Relaxed structures from a DFT study of an O vacancy holding one H in amorphous InGaZnO4 of low density (5.24 g/cm³)

They can include metastable forms and reference structures, such as a clean host or a free molecule. Learned potentials proposed many of the starting structures, and made any amorphous part.

A periodic cell (Ga24HIn24O95Zn24, charge +1), relaxed in r2SCAN:
168
Lattice="13.1051 0 0 0 13.1051 0 0 0 13.1051" pbc="T T T"
Zn 5.06 1.851 0.128
O 5.79 12.704 0.069
O 5.098 3.937 0.25
O 9.193 5.411 0.271
O 11.338 7.945 0.337
Zn 10.655 4.212 0.396
O 1.202 5.46 0.402
In 2.381 7.245 0.538
O 5.497 9.276 0.523
Zn 7.518 9.414 0.525
Ga 4.701 11.098 0.481
Zn 12.471 12.131 0.591
O 3.261 1.413 0.837
O 2.881 11.416 0.772
O 10.93 0.199 1.036
O 6.348 6.395 1.095
O 8.663 7.872 1.059
O 8.244 12.396 1.158
Ga 8.065 6.011 1.629
O 6.338 2.091 1.686
O 1.013 8.393 1.659
O 0.332 2.615 1.799
Ga 0.549 4.449 1.812
In 1.573 0.813 1.857
O 10.147 3.157 1.939
O 11.953 5.34 1.869
Zn 5.308 7.801 1.877
Zn 1.493 10.34 1.853
Ga 5.566 3.821 2.024
In 12.409 7.429 2.094
H 7.862 9.976 2.109
In 6.435 0.031 2.164
Zn 11.677 1.928 2.188
O 3.534 7.183 2.337
O 5.189 11.425 2.363
O 0.315 12.095 2.395
Ga 9.625 12.833 2.388
O 7.226 4.472 2.603
In 8.282 2.673 2.749
Zn 9.482 8.293 2.744
Zn 6.564 10.234 3.08
O 9.145 6.199 3.2
O 8.181 0.702 3.282
O 4.336 3.902 3.369
O 1.273 5.075 3.407
In 10.691 4.708 3.516
Zn 3.19 5.604 3.521
O 11.251 8.28 3.548
O 2.585 10.256 3.456
O 10.283 11.379 3.521
O 10.944 0.815 3.591
O 2.382 0.466 3.714
O 5.716 8.611 3.72
In 3.774 11.941 3.944
O 5.267 0.49 4.025
In 12.169 12.277 4.004
In 3.594 8.665 4.203
O 12.037 3.269 4.321
O 7.398 11.396 4.393
Zn 7.971 5.197 4.533
O 9.037 3.523 4.575
O 8.857 8.844 4.592
In 4.515 2.344 4.831
Ga 9.049 10.719 4.757
Ga 0.378 4.292 4.855
O 11.769 5.835 5.034
Zn 10.665 1.962 5.149
O 3.423 6.821 5.07
Zn 6.993 8.174 5.128
In 7.076 0.211 5.232
Ga 1.641 1.158 5.248
O 1.766 3.001 5.285
O 6.633 6.201 5.411
In 10.504 7.544 5.414
O 0.016 0.276 5.562
O 4.18 10.667 5.568
O 9.003 0.789 5.927
O 6.479 2.253 5.874
Zn 4.762 5.911 6.032
O 3.279 0.998 6.138
O 9.38 5.923 6.246
O 4.193 3.948 6.286
O 9.37 11.001 6.554
O 0.442 4.627 6.716
In 8.433 2.664 6.799
In 11.216 4.747 6.79
O 10.503 2.849 6.917
Ga 2.355 3.932 6.917
O 7.488 8.429 7.044
O 12.653 10.964 7.02
O 6.179 12.465 6.966
Ga 4.731 11.29 7.169
In 7.614 6.266 7.349
Ga 12.8 12.733 7.329
Zn 5.606 3.292 7.437
Zn 9.498 12.774 7.41
O 10.538 8.449 7.464
Ga 8.918 9.496 7.545
O 7.334 4.138 7.91
O 2.626 5.509 7.869
O 5.435 6.466 7.889
Ga 3.005 0.939 7.957
O 1.201 0.185 8.199
O 11.228 0.184 8.182
Zn 0.613 5.936 8.227
O 2.348 2.692 8.38
O 0.55 7.829 8.399
In 12.469 9.496 8.367
O 5.233 10.106 8.443
O 3.672 12.332 8.406
Ga 6.374 0.3 8.503
O 8.111 0.99 8.517
O 5.034 1.672 8.532
Zn 5.336 8.28 8.457
O 11.498 5.586 8.642
Ga 4.007 5.813 8.998
Zn 1.854 11.725 9.131
O 12.414 2.983 9.236
O 8.529 10.281 9.162
O 8.479 6.489 9.264
Ga 11.299 1.559 9.399
In 10.515 7.175 9.502
Ga 1.073 3.285 9.616
O 4.902 4.33 9.652
O 3.713 7.506 9.735
Zn 6.649 10.508 9.794
O 9.848 2.661 9.916
Zn 7.067 4.541 9.857
O 1.097 10.173 9.927
O 1.017 5.081 10.043
Zn 11.028 4.245 10.114
In 1.745 8.11 10.106
O 11.272 9.08 10.098
O 6.295 12.439 10.054
Ga 5.12 2.591 10.186
Ga 8.364 1.645 10.288
O 6.306 8.539 10.352
Zn 4.451 12.325 10.527
O 6.933 2.731 10.623
Ga 7.566 7.275 10.672
O 2.497 12.519 10.864
In 9.487 10.119 10.963
O 11.675 0.858 11.098
O 1.257 2.466 11.241
O 6.779 5.768 11.343
O 10.941 5.948 11.288
O 4.428 1.48 11.392
O 9.083 8.024 11.412
O 0.308 7.567 11.505
O 8.656 0.327 11.55
In 4.643 8.568 11.658
O 4.416 10.711 11.659
In 13.058 5.548 11.783
O 7.704 10.575 12.029
In 2.135 10.791 11.995
In 2.48 1.059 12.077
Ga 12.776 1.953 12.086
O 2.573 8.744 12.084
In 12.276 9.25 12.079
O 10.871 11.009 12.156
Zn 10.436 12.961 12.224
O 12.012 3.632 12.304
O 4.137 6.694 12.506
Ga 7.506 12.348 12.523
Ga 5.545 5.582 12.719
Ga 9.91 7.011 12.762
O 0.537 0.593 13.075
O 0.347 10.601 13.088

A periodic cell (Ga24HIn24O95Zn24, charge +1), relaxed in HSE06:
168
Lattice="13.1051 0 0 0 13.1051 0 0 0 13.1051" pbc="T T T"
O 0.553 0.625 0.002
Zn 5.059 1.865 0.128
O 5.799 12.684 0.073
O 5.098 3.954 0.277
Zn 10.666 4.209 0.345
O 9.214 5.426 0.279
O 11.352 7.977 0.281
O 1.217 5.498 0.379
Zn 7.529 9.43 0.54
Ga 4.706 11.104 0.497
In 2.4 7.259 0.558
O 5.508 9.294 0.551
Zn 12.52 12.143 0.638
O 3.27 1.397 0.828
O 2.889 11.38 0.779
O 10.904 0.048 1.008
O 8.678 7.879 1.03
O 6.362 6.406 1.113
O 8.21 12.346 1.201
Ga 8.074 6.016 1.624
O 6.359 2.085 1.661
O 1.031 8.391 1.679
O 0.408 2.676 1.812
Ga 0.581 4.513 1.808
In 1.594 0.858 1.868
O 10.199 3.173 1.893
O 11.984 5.395 1.866
Zn 5.317 7.809 1.891
Zn 1.506 10.339 1.871
Ga 5.588 3.805 2.037
In 12.392 7.491 2.045
In 6.45 0.045 2.174
H 7.872 9.923 2.166
O 3.542 7.186 2.347
O 5.191 11.459 2.382
O 0.361 12.131 2.428
Ga 9.641 12.827 2.365
Zn 11.794 2.146 2.469
O 7.251 4.456 2.575
In 8.336 2.683 2.667
Zn 9.453 8.332 2.729
Zn 6.544 10.258 3.119
O 9.118 6.232 3.199
O 8.216 0.738 3.26
O 4.372 3.891 3.39
O 1.291 5.083 3.422
In 10.684 4.779 3.472
Zn 3.202 5.607 3.536
O 11.231 8.279 3.515
O 2.597 10.256 3.477
O 10.304 11.409 3.548
O 10.954 0.841 3.589
O 2.416 0.488 3.709
O 5.701 8.623 3.736
In 3.774 11.952 3.94
O 5.292 0.519 4.035
In 12.174 12.316 3.986
In 3.586 8.661 4.198
O 12.028 3.301 4.254
O 7.42 11.441 4.384
O 9.109 3.539 4.462
Zn 7.984 5.163 4.54
O 8.847 8.865 4.581
Ga 9.054 10.733 4.745
Ga 0.367 4.302 4.846
In 4.551 2.347 4.852
O 11.736 5.843 5.024
Zn 10.493 2.026 5.105
O 3.433 6.838 5.076
Zn 6.992 8.139 5.115
In 7.082 0.238 5.233
Ga 1.655 1.15 5.243
O 1.721 2.99 5.298
O 6.628 6.165 5.412
In 10.473 7.546 5.368
O 0.057 0.23 5.558
O 4.172 10.71 5.562
O 6.504 2.265 5.92
O 8.978 0.803 5.968
Zn 4.754 5.902 6.04
O 3.28 1.019 6.146
O 9.35 5.934 6.222
O 4.176 3.933 6.287
O 9.368 10.988 6.543
O 0.407 4.638 6.696
In 11.169 4.783 6.771
O 10.436 2.905 6.889
Ga 2.33 3.904 6.91
In 8.405 2.595 6.995
O 7.503 8.399 7.012
O 12.649 10.943 7.037
O 6.176 12.48 6.961
Ga 4.724 11.308 7.162
In 7.596 6.261 7.345
Ga 12.812 12.707 7.323
O 10.543 8.443 7.372
Zn 9.541 12.739 7.385
Zn 5.586 3.296 7.452
Ga 8.918 9.465 7.506
O 2.612 5.47 7.865
O 5.412 6.449 7.897
Ga 2.978 0.922 7.955
O 7.312 4.146 7.954
O 1.198 0.155 8.207
O 11.242 0.183 8.172
Zn 0.616 5.941 8.209
In 12.397 9.405 8.265
O 2.321 2.672 8.372
O 0.59 7.844 8.36
O 5.219 10.082 8.392
O 3.674 12.339 8.41
Ga 6.349 0.296 8.506
Zn 5.228 8.255 8.505
O 8.084 0.995 8.56
O 5.038 1.678 8.551
O 11.462 5.582 8.629
Ga 3.983 5.782 8.998
O 8.512 10.233 9.125
O 12.409 2.947 9.227
Zn 1.857 11.72 9.171
O 8.456 6.505 9.251
Ga 11.309 1.522 9.428
Ga 1.059 3.269 9.616
In 10.487 7.124 9.551
O 4.876 4.32 9.686
O 3.681 7.473 9.735
Zn 6.632 10.486 9.719
O 9.846 2.623 9.915
Zn 7.036 4.538 9.892
O 0.985 5.062 10.028
O 11.249 9.027 10.016
O 1.137 10.174 10.003
O 6.286 12.406 10.029
Zn 11.056 4.212 10.098
In 1.741 8.138 10.094
Ga 5.123 2.582 10.2
Ga 8.358 1.632 10.337
O 6.272 8.535 10.367
Zn 4.46 12.32 10.566
O 6.931 2.725 10.655
Ga 7.541 7.277 10.661
In 9.459 10.075 10.914
O 2.51 12.51 10.9
O 11.684 0.851 11.122
O 1.259 2.441 11.228
O 10.949 5.915 11.295
O 4.425 1.478 11.401
O 6.778 5.777 11.363
O 0.279 7.583 11.441
O 9.081 7.995 11.384
O 8.65 0.314 11.583
In 4.644 8.581 11.703
O 4.41 10.696 11.679
In 13.069 5.573 11.768
In 12.281 9.284 12.002
O 7.74 10.562 12.043
In 2.134 10.77 12.013
O 10.883 10.964 12.006
In 2.48 1.058 12.081
Ga 12.784 1.953 12.1
O 2.574 8.721 12.097
Zn 10.45 12.898 12.214
O 12.05 3.642 12.285
O 4.162 6.715 12.538
Ga 7.518 12.32 12.556
Ga 5.554 5.592 12.748
Ga 9.909 7.031 12.768
O 0.333 10.598 13.083
